Relaxed structures from a DFT study of these cases:
- an O vacancy near the interface of amorphous SiO2 on amorphous InGaZnO4
- an O vacancy with added H near the interface of amorphous SiO2 on amorphous InGaZnO4

They can include metastable forms and reference structures, such as a clean host or a free molecule. Learned potentials proposed many of the starting structures, and made any amorphous part.

A periodic cell (Ga20HIn20O149Si35Zn20, charge +2, net moment 1 μB), relaxed in r2SCAN:
245
Lattice="11 0 0 0 11 0 0 0 26.3236" pbc="T T T"
O 4.822 10.277 0
Si 9.355 10.056 0.101
O 7.663 9.956 0.178
O 9.826 0.531 0.387
O 6.787 1.878 0.394
O 1.558 7.483 0.494
Zn 8.905 2.126 0.558
O 4.701 3.723 0.562
Zn 0.469 5.792 0.623
Ga 6.322 0.146 0.726
O 2.207 2.525 0.755
O 2.183 10.457 0.807
In 5.418 5.782 0.91
O 9.558 6.033 0.984
O 6.653 7.454 1.127
O 10.022 9.028 1.19
In 8.632 7.569 1.899
Ga 0.911 8.691 1.918
Zn 3 3.895 2.011
O 9.086 3.213 2.138
In 1.907 0.997 2.198
O 1.074 4.736 2.222
O 6.043 10.794 2.483
O 4.302 5.397 2.666
Zn 4.603 9.386 2.697
O 2.692 8.449 2.834
Ga 10.71 3.596 2.865
O 10.948 7.453 3.09
O 0.729 10.243 3.126
O 6.022 2.847 3.178
O 3.506 10.928 3.35
O 0.476 2.01 3.355
Zn 7.869 2.445 3.374
O 3.159 2.54 3.459
Zn 3.659 6.987 3.732
O 8.158 8.56 3.665
Ga 5.552 4.512 3.789
O 7.01 5.633 3.88
Zn 0.777 5.896 3.944
Zn 7.394 10.297 3.85
In 5.017 1.227 4.009
O 8.544 0.839 4.218
O 5.127 8.226 4.232
Ga 2.231 9.84 4.154
O 10.354 4.492 4.503
In 10.623 0.604 4.667
Zn 6.835 7.417 4.832
In 9.954 8.175 4.787
O 2.416 6.139 4.952
Ga 2.522 2.199 5.166
In 8.401 4.915 5.315
O 6.162 10.921 5.274
O 1.726 0.55 5.41
O 4.761 4.602 5.457
O 7.24 3.176 5.655
O 2.663 9.017 5.705
O 8.594 6.932 5.823
O 10.565 9.831 5.771
O 4.226 1.893 5.934
Zn 5.02 9.36 5.933
O 0.211 6.988 6.089
O 10.046 1.814 6.345
O 1.81 3.554 6.251
Ga 3.122 4.942 6.268
In 7.865 1.22 6.356
Zn 10.811 3.606 6.362
Ga 1.925 7.517 6.49
Ga 5.597 3.489 6.735
O 6.196 7.966 6.858
O 9.379 4.753 7.258
In 1.962 10.467 7.258
O 3.201 6.435 7.397
Ga 9.989 6.587 7.465
O 8.11 10.475 7.492
O 6.082 1.831 7.648
Zn 9.98 9.81 7.63
O 4.243 10.13 7.588
Ga 4.463 0.956 7.674
O 6.406 4.903 7.81
O 3.899 3.891 7.882
Zn 5.239 6.612 7.917
Ga 7.487 8.77 7.907
O 2.703 1.238 8.238
O 1.607 8.569 8.162
O 9.202 8.075 8.26
Zn 10.283 1.612 8.381
O 8.42 2.24 8.498
Ga 2.319 3.01 8.451
O 0.279 10.948 8.473
Ga 7.892 4.048 8.603
O 0.484 3.21 8.724
O 0.427 6.077 8.683
Ga 6.778 1.489 9.425
In 2.282 6.944 9.385
O 4.446 7.568 9.501
Ga 10.764 4.665 9.634
O 6.84 9.014 9.633
O 4.991 0.713 9.716
Zn 4.768 4.095 9.784
O 8.925 5.024 9.805
In 4.767 9.601 9.75
Zn 0.894 9.633 9.986
O 6.551 3.289 10.054
O 3.056 3.061 10.25
O 3.454 5.561 10.578
O 2.813 10.1 10.707
O 7.546 0.655 10.889
In 3.093 1.116 10.906
In 8.329 9.615 10.934
O 10.27 10.303 10.858
O 1.398 7.976 11.076
Ga 8.105 5.866 11.232
O 9.705 2.467 11.342
O 0.433 4.974 11.331
O 6.279 5.898 11.298
Ga 4.706 6.809 11.305
Zn 2.281 4.295 11.545
O 9.012 7.379 11.688
Ga 10.534 0.89 11.792
O 1.238 1.557 11.891
In 7.698 2.519 11.901
O 4.742 8.598 11.997
In 0.146 6.938 12.386
O 8.121 4.522 12.538
Zn 10.249 3.935 12.579
In 2.676 8.946 12.699
O 5.768 2.786 12.848
O 7.555 9.512 12.888
O 3.602 1.309 12.985
O 4.386 5.945 13.12
In 6.137 4.813 13.314
O 9.922 0.079 13.413
O 2.411 4.22 13.488
O 2.063 6.944 13.51
Ga 5.751 9.214 13.506
Zn 8.535 7.95 13.61
O 5.896 0.212 13.671
Si 5.034 1.581 13.687
O 10.299 5.583 13.73
O 10.411 8.438 13.725
O 1.39 10.214 13.709
Zn 7.911 0.18 13.861
In 1.774 2.069 13.878
O 10.762 2.743 14.05
Si 2.999 5.688 13.967
O 8.178 2.069 14.092
Si 10.866 9.934 14.131
O 6.646 7.736 14.399
O 4.093 9.209 14.476
Si 9.447 2.58 14.989
O 4.699 2.148 15.168
Si 9.793 5.487 15.249
O 6.385 5.223 15.27
O 8.65 6.65 15.479
O 9.123 4.056 15.586
O 3.36 5.662 15.555
Si 6.989 6.658 15.589
O 10.471 10.088 15.714
O 1.784 1.842 15.863
Si 4.045 9.616 16.055
O 9.725 1.585 16.236
O 0.073 5.721 16.199
O 5.399 10.476 16.315
O 7.943 10.719 16.385
O 2.707 10.412 16.455
Si 9.545 0.032 16.626
Si 4.853 2.31 16.767
Si 2.335 0.898 17.008
O 6.57 7.206 17.043
O 4.184 8.369 17.049
O 4.579 3.839 17.143
Si 3.598 5.112 17.055
Si 6.571 0.12 17.2
O 6.311 1.729 17.216
O 3.733 1.496 17.623
O 2.117 4.771 17.669
Si 0.655 5.498 17.665
Si 5.216 7.464 17.891
O 4.351 6.115 18.086
O 9.908 10.775 18.17
O 1.327 0.849 18.279
O 0.81 6.987 18.295
O 10.628 4.609 18.552
O 6.587 10.568 18.716
Si 10.925 0.67 19.056
O 10.158 2.078 19.288
O 5.751 8.124 19.282
H 2.989 3.03 19.618
Si 1.383 7.394 19.73
O 2.788 8.184 19.665
Si 10.407 3.581 19.768
Si 5.966 9.633 19.88
O 3.249 3.711 20.267
O 4.47 10.074 20.354
O 1.675 5.998 20.516
O 0.212 10.973 20.472
O 0.79 3.508 20.636
Si 4.951 3.931 20.646
O 0.351 8.319 20.557
O 9.216 4.109 20.738
O 4.858 5.509 20.917
Si 3.444 8.97 20.932
Si 1.913 4.538 21.058
O 6.849 9.743 21.218
Si 0.67 9.71 21.355
O 2.256 9.746 21.695
O 4.136 7.856 21.911
O 5.158 3.055 21.974
Si 5.013 6.532 22.18
Si 8.945 3.951 22.328
O 6.577 6.854 22.293
O 7.692 2.969 22.568
O 2.283 4.609 22.59
O 6.152 0.803 22.823
O 8.945 8.008 22.829
O 10.905 9.745 22.752
Si 6.844 10.328 22.753
Si 6.248 2.39 23.01
O 10.316 3.454 23.012
O 8.612 5.383 23.061
O 8.416 10.584 23.095
Si 7.895 6.857 23.209
Si 9.493 9.429 23.424
O 4.512 5.671 23.482
O 6.172 9.303 23.782
Si 3.046 5.089 23.942
O 5.84 2.858 24.501
Si 10.657 3.439 24.609
O 2.357 6.382 24.643
O 0.824 2.352 24.84
O 3.029 3.74 24.836
O 7.562 6.902 24.799
O 9.726 9.354 25.008
O 3.082 0.954 25.136
O 2.859 9.1 25.061
O 10.974 4.927 25.203
O 9.195 3.161 25.294
Si 2.325 2.385 25.466
In 8.742 5.263 25.622
In 6.195 8.451 25.631
Si 2.755 7.584 25.684
Si 3.21 10.485 25.883
Si 6.007 3.196 26.088
O 4.301 7.257 26.167
O 6.924 4.54 26.297

A periodic cell (Ga20HIn20O149Si35Zn20, charge +2, net moment 1 μB), relaxed in r2SCAN:
245
Lattice="11 0 0 0 11 0 0 0 26.3236" pbc="T T T"
O 6.923 4.541 -0.002
Si 9.368 10.08 0.127
O 4.792 10.268 0.085
O 7.675 9.971 0.208
O 6.786 1.888 0.448
O 9.841 0.537 0.501
O 1.58 7.475 0.52
Zn 8.903 2.129 0.564
O 4.703 3.729 0.607
Zn 0.485 5.792 0.606
Ga 6.32 0.15 0.741
O 2.196 2.51 0.756
O 2.132 10.422 0.819
In 5.435 5.792 0.923
O 9.575 6.014 1.019
O 6.657 7.475 1.164
O 10.041 9.017 1.181
In 8.647 7.573 1.892
Ga 0.931 8.719 1.894
Zn 3.031 3.885 1.98
In 1.885 0.997 2.188
O 9.113 3.217 2.151
O 1.097 4.738 2.222
O 6.049 10.815 2.508
O 4.313 5.418 2.682
Zn 4.6 9.405 2.663
O 2.708 8.467 2.839
Ga 10.732 3.609 2.869
O 10.978 7.479 3.097
O 0.724 10.258 3.145
O 6.043 2.863 3.22
Zn 7.881 2.434 3.345
O 3.496 10.948 3.341
O 0.516 2.04 3.41
O 3.186 2.563 3.46
Zn 3.674 7.006 3.73
O 8.175 8.569 3.67
Ga 5.552 4.529 3.8
O 7.013 5.647 3.891
Zn 0.807 5.912 3.903
Zn 7.397 10.301 3.856
In 5.013 1.238 4.006
O 8.547 0.848 4.23
O 5.136 8.257 4.232
Ga 2.238 9.847 4.151
O 10.37 4.513 4.509
In 10.623 0.609 4.673
Zn 6.844 7.435 4.819
In 9.971 8.184 4.783
O 2.421 6.159 4.955
Ga 2.505 2.212 5.141
In 8.413 4.926 5.299
O 6.17 10.945 5.29
O 1.726 0.561 5.425
O 4.769 4.63 5.475
O 7.248 3.206 5.713
O 2.656 9.03 5.712
O 8.604 6.941 5.833
O 10.551 9.843 5.79
O 4.212 1.908 5.934
Zn 5.027 9.375 5.925
O 0.211 7.003 6.105
O 1.807 3.557 6.26
Zn 10.805 3.616 6.346
Ga 3.116 4.949 6.26
In 7.852 1.226 6.356
O 10.04 1.824 6.354
Ga 1.926 7.524 6.483
Ga 5.598 3.504 6.744
O 6.194 7.977 6.863
O 9.368 4.762 7.271
In 1.946 10.476 7.258
O 3.191 6.436 7.403
Ga 9.973 6.603 7.458
O 8.09 10.493 7.529
Ga 4.451 0.972 7.649
Zn 9.962 9.822 7.641
O 4.242 10.144 7.58
O 6.069 1.845 7.663
O 3.889 3.894 7.882
O 6.374 4.904 7.874
Zn 5.227 6.622 7.9
Ga 7.478 8.778 7.918
O 1.606 8.582 8.172
O 2.699 1.237 8.264
O 9.19 8.084 8.28
Zn 10.275 1.619 8.376
Ga 2.308 3.016 8.437
O 8.412 2.241 8.516
O 0.268 10.954 8.489
Ga 7.901 4.051 8.587
O 0.478 3.212 8.735
O 0.409 6.093 8.696
Ga 6.771 1.491 9.431
In 2.268 6.948 9.379
O 4.428 7.588 9.482
Ga 10.765 4.67 9.633
O 4.987 0.717 9.728
Zn 4.776 4.091 9.747
O 6.822 9.001 9.65
In 4.753 9.619 9.719
O 8.925 4.994 9.827
Zn 0.883 9.627 9.979
O 6.548 3.28 10.091
O 3.05 3.074 10.247
O 3.453 5.576 10.586
O 2.804 10.097 10.706
O 7.542 0.643 10.896
In 3.077 1.119 10.871
In 8.31 9.617 10.941
O 10.258 10.282 10.877
O 1.393 7.973 11.085
Ga 8.104 5.861 11.222
O 0.433 4.969 11.339
O 6.272 5.926 11.264
Ga 4.698 6.839 11.259
O 9.699 2.458 11.371
Zn 2.289 4.3 11.545
O 9.018 7.365 11.679
Ga 10.523 0.869 11.805
O 1.226 1.54 11.887
In 7.7 2.498 11.913
O 4.73 8.592 11.998
In 0.153 6.925 12.392
Zn 10.27 3.921 12.582
O 8.069 4.536 12.563
In 2.666 8.952 12.689
O 5.759 2.765 12.848
O 7.542 9.473 12.925
O 3.594 1.284 12.961
O 4.392 5.952 13.141
In 6.08 4.802 13.181
O 9.908 0.053 13.431
O 2.42 4.217 13.492
O 2.063 6.938 13.516
Ga 5.737 9.197 13.494
O 5.892 0.189 13.648
Zn 8.545 7.915 13.575
Si 5.021 1.549 13.669
O 10.265 5.574 13.733
O 10.405 8.411 13.745
O 1.378 10.197 13.718
Zn 7.903 0.149 13.915
In 1.77 2.041 13.867
Si 2.993 5.685 13.981
O 8.169 2.047 14.094
O 10.757 2.734 14.054
Si 10.857 9.912 14.152
O 6.644 7.59 14.346
O 4.112 9.176 14.489
Si 9.444 2.55 14.989
O 4.707 2.111 15.15
O 6.417 5.163 15.288
Si 9.809 5.441 15.267
O 8.652 6.596 15.539
O 9.095 4.027 15.581
O 3.388 5.673 15.561
Si 7.027 6.68 15.626
O 10.468 10.062 15.733
O 1.777 1.848 15.843
H 5.922 4.656 15.975
Si 4.048 9.61 16.066
O 9.725 1.558 16.231
O 0.087 5.659 16.203
O 5.419 10.447 16.316
O 2.727 10.436 16.434
O 7.945 10.699 16.383
Si 9.55 0.011 16.651
Si 4.855 2.287 16.753
Si 2.323 0.915 17.004
O 4.7 3.892 16.968
O 6.511 7.145 17.047
Si 3.571 5.088 17.067
O 4.166 8.361 17.063
Si 6.577 0.103 17.215
O 6.316 1.716 17.194
O 3.718 1.539 17.594
O 2.111 4.692 17.625
Si 0.655 5.44 17.689
Si 5.166 7.451 17.933
O 4.324 6.085 18.094
O 1.291 0.816 18.232
O 9.887 10.768 18.195
O 0.832 6.935 18.284
O 10.614 4.569 18.558
O 6.583 10.559 18.727
Si 10.922 0.673 19.07
O 10.141 2.069 19.294
O 5.768 8.118 19.277
O 2.777 8.12 19.662
Si 10.404 3.566 19.814
Si 1.36 7.338 19.75
Si 5.95 9.63 19.9
O 4.439 10.034 20.328
O 3.232 3.832 20.368
O 0.329 8.324 20.516
O 0.24 10.972 20.47
O 1.581 5.967 20.555
O 0.74 3.496 20.701
Si 4.823 3.904 20.669
O 9.176 4.099 20.744
O 5.128 5.493 20.894
Si 3.436 8.912 20.925
Si 1.935 4.486 21.072
O 6.816 9.744 21.244
Si 0.673 9.692 21.34
O 2.254 9.684 21.698
O 4.154 7.807 21.882
O 5.095 3.071 22.041
Si 5.05 6.487 22.162
Si 8.909 3.955 22.335
O 6.566 6.938 22.426
O 7.652 2.995 22.605
O 2.114 4.639 22.663
O 10.91 9.753 22.738
O 6.141 0.82 22.831
Si 6.834 10.356 22.774
O 8.968 8.021 22.879
Si 6.2 2.414 23.02
O 10.271 3.436 23.024
O 8.606 5.392 23.088
O 8.415 10.599 23.081
Si 7.918 6.872 23.263
O 4.467 5.627 23.433
Si 9.503 9.462 23.427
O 6.169 9.368 23.845
Si 3.007 5.059 23.925
O 5.83 2.832 24.547
Si 10.647 3.429 24.602
O 2.375 6.345 24.705
O 0.811 2.338 24.844
O 3.038 3.711 24.844
O 7.622 6.924 24.867
O 9.751 9.445 25.013
O 2.869 9.081 25.081
O 3.064 0.925 25.164
O 10.966 4.914 25.213
O 9.194 3.151 25.315
Si 2.315 2.371 25.459
In 8.755 5.247 25.645
In 6.215 8.449 25.646
Si 2.776 7.564 25.702
Si 3.191 10.463 25.909
Si 6.001 3.195 26.114
O 4.329 7.264 26.188

A periodic cell (Ga20HIn20O149Si35Zn20, charge +2, net moment 1 μB), relaxed in r2SCAN:
245
Lattice="11 0 0 0 11 0 0 0 26.3236" pbc="T T T"
O 4.805 10.305 0.005
Si 9.354 10.091 0.131
O 7.661 9.985 0.189
O 6.752 1.898 0.377
O 9.811 0.558 0.478
O 1.567 7.487 0.512
Zn 8.88 2.151 0.606
O 4.662 3.75 0.557
Zn 0.478 5.793 0.616
Ga 6.305 0.165 0.733
O 2.173 2.529 0.734
O 2.164 10.469 0.805
In 5.41 5.809 0.934
O 9.575 6.014 1.034
O 6.674 7.461 1.142
O 10.023 9.026 1.183
In 8.655 7.569 1.927
Ga 0.912 8.7 1.931
Zn 2.984 3.899 2.004
In 1.889 1.01 2.195
O 9.053 3.242 2.176
O 1.07 4.741 2.221
O 6.04 10.805 2.488
O 4.295 5.41 2.674
Zn 4.598 9.399 2.708
O 2.689 8.462 2.842
Ga 10.695 3.614 2.873
O 10.942 7.468 3.103
O 0.724 10.253 3.131
O 6.008 2.86 3.165
O 3.499 10.942 3.343
O 0.458 2.021 3.351
O 3.145 2.547 3.45
Zn 7.857 2.474 3.445
Zn 3.654 7.001 3.744
O 8.163 8.572 3.679
Ga 5.548 4.522 3.792
O 7.008 5.642 3.888
Zn 7.392 10.306 3.857
In 5.014 1.236 4.006
Zn 0.773 5.907 3.952
O 8.544 0.841 4.234
O 5.127 8.234 4.233
Ga 2.228 9.861 4.162
O 10.355 4.508 4.511
In 10.623 0.613 4.673
Zn 6.835 7.426 4.84
In 9.956 8.19 4.808
O 2.413 6.145 4.955
Ga 2.525 2.209 5.165
In 8.4 4.93 5.33
O 6.154 10.926 5.274
O 1.732 0.558 5.408
O 4.761 4.607 5.459
O 7.25 3.17 5.627
O 2.661 9.023 5.707
O 8.594 6.944 5.833
O 10.582 9.843 5.787
O 4.231 1.904 5.93
Zn 5.022 9.364 5.938
O 0.214 6.995 6.097
O 1.814 3.561 6.248
Ga 3.123 4.947 6.271
In 7.876 1.221 6.369
O 10.056 1.821 6.351
Zn 10.817 3.614 6.37
Ga 1.927 7.524 6.498
Ga 5.598 3.487 6.731
O 6.197 7.966 6.86
O 9.386 4.758 7.262
In 1.962 10.471 7.262
O 3.206 6.44 7.398
Ga 9.998 6.588 7.478
O 8.113 10.467 7.489
O 6.09 1.833 7.64
Zn 9.985 9.815 7.647
O 4.245 10.13 7.588
Ga 4.47 0.955 7.674
O 6.425 4.9 7.788
O 3.907 3.896 7.886
Zn 5.247 6.605 7.918
Ga 7.492 8.764 7.911
O 2.709 1.242 8.229
O 1.613 8.571 8.169
O 9.21 8.077 8.269
Zn 10.293 1.617 8.392
O 8.425 2.236 8.493
Ga 2.33 3.012 8.461
O 0.286 10.952 8.484
Ga 7.893 4.044 8.614
O 0.494 3.214 8.723
O 0.437 6.079 8.689
Ga 6.784 1.484 9.424
In 2.294 6.943 9.391
O 4.456 7.56 9.5
Ga 10.775 4.665 9.638
O 6.848 9.009 9.636
O 4.998 0.711 9.707
Zn 4.776 4.091 9.796
O 8.936 5.018 9.809
In 4.775 9.595 9.754
O 6.561 3.286 10.045
Zn 0.905 9.627 9.997
O 3.067 3.053 10.256
O 3.463 5.555 10.58
O 2.825 10.092 10.705
O 7.552 0.643 10.882
In 3.102 1.107 10.911
In 8.338 9.601 10.945
O 10.279 10.289 10.864
O 1.412 7.967 11.085
Ga 8.114 5.855 11.241
O 9.717 2.447 11.339
O 0.448 4.964 11.332
O 6.287 5.881 11.287
Ga 4.719 6.8 11.308
Zn 2.296 4.291 11.555
O 9.02 7.37 11.691
Ga 10.547 0.873 11.805
O 1.249 1.547 11.894
In 7.713 2.497 11.908
O 4.757 8.589 11.992
In 0.162 6.928 12.395
O 8.125 4.503 12.536
Zn 10.263 3.916 12.575
In 2.691 8.932 12.71
O 5.777 2.765 12.828
O 7.57 9.499 12.9
O 3.615 1.289 12.984
O 4.4 5.931 13.12
In 6.143 4.789 13.314
O 9.931 0.062 13.424
O 2.427 4.208 13.495
O 2.079 6.929 13.52
Ga 5.765 9.197 13.508
Zn 8.547 7.933 13.619
O 5.908 0.197 13.675
Si 5.048 1.567 13.683
O 10.299 5.565 13.715
O 10.424 8.423 13.736
O 1.398 10.201 13.706
Zn 7.922 0.16 13.893
In 1.789 2.058 13.881
O 10.773 2.726 14.047
Si 3.018 5.675 13.98
O 8.19 2.054 14.091
Si 10.878 9.919 14.143
O 6.648 7.712 14.396
O 4.108 9.178 14.471
Si 9.46 2.564 14.99
O 4.725 2.156 15.154
Si 9.801 5.473 15.238
O 6.397 5.197 15.269
O 8.656 6.635 15.463
O 9.137 4.043 15.582
O 3.396 5.645 15.563
Si 6.996 6.634 15.584
O 10.487 10.074 15.727
O 1.81 1.811 15.856
Si 4.057 9.577 16.053
O 9.734 1.567 16.235
O 0.083 5.726 16.173
O 5.422 10.424 16.311
O 2.71 10.361 16.433
O 7.959 10.697 16.388
Si 9.559 0.017 16.64
Si 4.858 2.281 16.762
Si 2.356 0.853 16.995
O 6.59 7.177 17.044
O 4.197 8.322 17.042
Si 3.597 5.09 17.072
Si 6.579 0.097 17.196
O 6.326 1.706 17.198
O 4.556 3.8 17.158
O 3.775 1.404 17.581
O 2.107 4.819 17.665
Si 0.639 5.518 17.654
Si 5.236 7.431 17.891
O 4.385 6.074 18.112
O 1.335 0.791 18.246
O 9.909 10.774 18.19
O 0.741 7.011 18.284
O 10.608 4.616 18.518
O 6.59 10.558 18.72
Si 10.948 0.682 19.048
O 10.177 2.09 19.255
O 5.766 8.108 19.279
O 2.737 8.192 19.615
Si 10.406 3.596 19.745
Si 1.318 7.416 19.718
Si 5.968 9.616 19.876
O 3.222 3.909 20.387
O 4.468 10.04 20.355
O 0.253 0.028 20.485
Si 4.811 3.999 20.482
O 1.583 6.053 20.542
O 0.308 8.383 20.532
O 0.73 3.558 20.669
O 9.171 4.112 20.682
O 5.3 5.445 20.931
Si 3.429 8.922 20.889
Si 1.884 4.576 21.056
O 6.839 9.744 21.228
Si 0.682 9.743 21.348
O 2.272 9.707 21.695
O 4.119 7.752 21.808
H 4.284 2.246 21.91
O 5.001 2.904 21.933
Si 5.062 6.496 22.164
Si 8.897 4.015 22.265
O 7.542 3.127 22.468
O 6.547 6.994 22.471
O 2.063 4.676 22.646
O 6.16 0.822 22.809
O 10.932 9.806 22.755
Si 6.862 10.332 22.754
O 8.97 8.073 22.857
Si 6.259 2.39 23.045
O 10.191 3.416 23.007
O 8.614 5.447 22.999
O 8.427 10.635 23.076
Si 7.937 6.914 23.254
O 4.439 5.585 23.375
Si 9.522 9.499 23.43
O 6.181 9.377 23.833
Si 2.967 5.08 23.913
O 5.801 2.878 24.494
Si 10.594 3.432 24.589
O 2.375 6.373 24.691
O 0.774 2.354 24.814
O 3.006 3.709 24.789
O 7.662 6.94 24.857
O 9.748 9.459 25.014
O 3.041 0.951 25.111
O 2.855 9.102 25.068
O 10.927 4.92 25.19
O 9.146 3.155 25.314
Si 2.276 2.383 25.445
In 8.741 5.263 25.678
Si 2.766 7.593 25.704
In 6.225 8.467 25.653
Si 3.193 10.494 25.884
Si 5.97 3.219 26.099
O 4.324 7.284 26.172
O 6.885 4.565 26.279

A periodic cell (Ga20HIn20O149Si35Zn20, charge +2, net moment 1 μB), relaxed in r2SCAN:
245
Lattice="11 0 0 0 11 0 0 0 26.3236" pbc="T T T"
Si 9.354 10.085 0.136
O 4.775 10.273 0.096
O 7.661 9.975 0.204
O 6.769 1.893 0.427
O 9.82 0.544 0.503
O 1.575 7.475 0.514
Zn 8.885 2.138 0.575
O 4.686 3.738 0.599
Zn 0.484 5.79 0.602
Ga 6.308 0.158 0.737
O 2.186 2.508 0.748
O 2.114 10.42 0.812
In 5.428 5.796 0.928
O 9.576 6.011 1.023
O 6.662 7.47 1.164
O 10.03 9.023 1.189
In 8.651 7.567 1.903
Ga 0.93 8.722 1.892
Zn 3.027 3.883 1.977
In 1.886 0.998 2.186
O 9.101 3.225 2.158
O 1.098 4.737 2.214
O 6.054 10.817 2.503
O 4.315 5.417 2.683
Zn 4.603 9.404 2.654
O 2.707 8.466 2.831
Ga 10.729 3.612 2.864
O 10.977 7.478 3.092
O 0.727 10.257 3.143
O 6.042 2.862 3.202
O 3.501 10.946 3.329
O 0.51 2.039 3.395
Zn 7.883 2.444 3.374
O 3.186 2.558 3.452
Zn 3.676 7.007 3.726
O 8.177 8.564 3.675
Ga 5.56 4.527 3.793
O 7.021 5.647 3.888
Zn 0.814 5.913 3.9
Zn 7.402 10.299 3.85
In 5.021 1.235 3.997
Ga 2.244 9.847 4.145
O 8.554 0.842 4.226
O 5.139 8.256 4.218
O 10.377 4.519 4.502
In 10.633 0.607 4.665
Zn 6.845 7.432 4.818
In 9.978 8.183 4.785
O 2.428 6.156 4.95
Ga 2.521 2.21 5.14
In 8.421 4.931 5.303
O 6.173 10.939 5.282
O 1.739 0.559 5.415
O 4.779 4.621 5.467
O 7.261 3.196 5.684
O 2.668 9.027 5.703
O 8.615 6.944 5.839
O 10.562 9.843 5.784
O 4.228 1.902 5.928
Zn 5.03 9.369 5.913
O 0.223 7.006 6.103
In 7.869 1.221 6.346
O 10.055 1.83 6.338
O 1.824 3.556 6.254
Zn 10.824 3.62 6.333
Ga 3.131 4.948 6.256
Ga 1.94 7.522 6.481
Ga 5.611 3.497 6.735
O 6.201 7.966 6.842
In 1.97 10.475 7.25
O 9.389 4.758 7.261
O 3.208 6.436 7.395
Ga 9.992 6.601 7.461
O 8.105 10.488 7.516
Ga 4.477 0.958 7.643
O 6.091 1.836 7.649
Zn 9.979 9.826 7.636
O 4.257 10.132 7.576
O 6.407 4.903 7.837
O 3.912 3.894 7.878
Zn 5.249 6.611 7.903
Ga 7.493 8.768 7.886
O 1.63 8.579 8.171
O 2.728 1.232 8.26
O 9.207 8.087 8.279
Zn 10.302 1.625 8.355
Ga 2.334 3.011 8.437
O 8.435 2.233 8.502
O 0.292 10.959 8.469
Ga 7.919 4.046 8.574
O 0.504 3.211 8.726
O 0.426 6.09 8.691
Ga 6.802 1.465 9.417
In 2.293 6.936 9.376
O 4.457 7.56 9.492
Ga 10.781 4.664 9.628
O 6.841 8.991 9.617
O 5.024 0.695 9.722
In 4.773 9.592 9.723
Zn 4.79 4.088 9.76
O 8.938 4.997 9.812
O 6.569 3.272 10.048
Zn 0.915 9.611 9.955
O 3.076 3.061 10.244
O 3.469 5.556 10.57
O 2.826 10.09 10.696
O 10.29 10.269 10.838
O 7.59 0.641 10.898
In 3.11 1.107 10.861
In 8.357 9.565 10.883
O 1.411 7.965 11.075
Ga 8.12 5.855 11.225
O 9.736 2.464 11.342
O 0.456 4.964 11.327
O 6.295 5.898 11.304
Ga 4.716 6.8 11.292
Zn 2.309 4.292 11.541
Ga 10.552 0.868 11.744
O 9.037 7.36 11.68
In 7.721 2.553 11.842
O 1.254 1.532 11.867
O 4.739 8.58 11.992
In 0.162 6.922 12.383
O 8.135 4.524 12.545
Zn 10.29 3.916 12.578
In 2.677 8.941 12.678
O 5.79 2.774 12.809
O 7.558 9.462 12.836
O 3.62 1.298 12.96
O 4.392 5.931 13.117
In 6.141 4.805 13.298
O 9.942 0.07 13.378
O 2.421 4.21 13.488
O 2.071 6.94 13.503
Ga 5.759 9.187 13.481
O 5.913 0.186 13.629
Zn 7.932 0.186 13.65
Si 5.064 1.56 13.628
Zn 8.545 7.927 13.601
O 10.328 5.551 13.729
O 10.42 8.43 13.723
O 1.4 10.21 13.711
In 1.786 2.042 13.845
Si 3.003 5.684 13.968
O 8.178 2.044 14.069
O 10.78 2.709 14.064
Si 10.872 9.927 14.117
O 6.639 7.729 14.402
O 4.112 9.207 14.475
Si 9.446 2.551 14.964
O 4.793 2.136 15.128
Si 9.79 5.461 15.238
O 6.386 5.198 15.265
O 8.642 6.627 15.429
O 9.102 4.027 15.561
O 3.357 5.684 15.555
Si 6.985 6.639 15.578
O 10.466 10.103 15.698
O 1.917 1.849 15.832
Si 4.044 9.602 16.049
O 9.654 1.576 16.249
O 0.031 5.707 16.218
O 5.376 10.542 16.307
O 2.686 10.363 16.443
O 7.946 10.678 16.475
Si 9.558 0.013 16.652
Si 4.719 2.331 16.703
Si 2.342 0.857 16.994
O 6.601 7.176 17.045
O 4.513 3.837 17.094
Si 3.547 5.144 17.07
O 4.259 8.39 17.062
O 6.313 1.748 17.223
H 7.064 2.364 17.245
Si 6.569 10.999 17.239
O 3.794 1.381 17.583
O 2.076 4.83 17.661
Si 0.595 5.505 17.701
Si 5.254 7.443 17.908
O 4.367 6.112 18.076
O 1.306 0.854 18.216
O 9.932 10.766 18.189
O 0.696 6.997 18.324
O 10.584 4.577 18.556
O 6.509 10.596 18.771
Si 10.946 0.69 19.067
O 10.134 2.074 19.276
O 5.8 8.116 19.282
O 2.702 8.123 19.676
Si 10.398 3.573 19.809
Si 1.27 7.367 19.778
Si 5.915 9.607 19.939
O 4.401 9.999 20.346
O 3.217 3.912 20.353
O 0.289 0.008 20.469
O 1.484 5.987 20.573
O 0.267 8.363 20.565
O 0.735 3.492 20.692
Si 4.807 3.915 20.662
O 9.159 4.083 20.735
O 5.191 5.481 20.898
Si 3.391 8.882 20.939
Si 1.903 4.516 21.069
O 6.792 9.755 21.267
Si 0.657 9.725 21.37
O 2.234 9.662 21.743
O 4.124 7.766 21.867
O 5.052 3.058 22.023
Si 5.054 6.474 22.164
Si 8.886 3.961 22.328
O 6.551 6.972 22.451
O 7.612 3.018 22.591
O 2.094 4.653 22.659
O 6.111 0.833 22.832
O 10.873 9.835 22.751
Si 6.8 10.368 22.799
O 8.962 8.046 22.876
Si 6.165 2.427 23.014
O 10.242 3.432 23.021
O 8.599 5.41 23.059
O 8.377 10.615 23.116
Si 7.92 6.888 23.262
O 4.462 5.604 23.422
Si 9.48 9.487 23.442
Si 2.997 5.054 23.921
O 6.125 9.383 23.863
O 5.799 2.849 24.537
Si 10.628 3.429 24.599
O 2.378 6.343 24.704
O 0.792 2.337 24.837
O 3.021 3.703 24.831
O 7.636 6.933 24.867
O 9.741 9.446 25.024
O 2.863 9.079 25.077
O 3.046 0.92 25.155
O 10.952 4.916 25.204
O 9.178 3.155 25.317
Si 2.297 2.366 25.452
In 8.747 5.251 25.654
Si 2.773 7.564 25.702
In 6.213 8.449 25.655
Si 3.178 10.461 25.908
Si 5.982 3.203 26.105
O 4.327 7.267 26.188
O 6.907 4.547 26.309
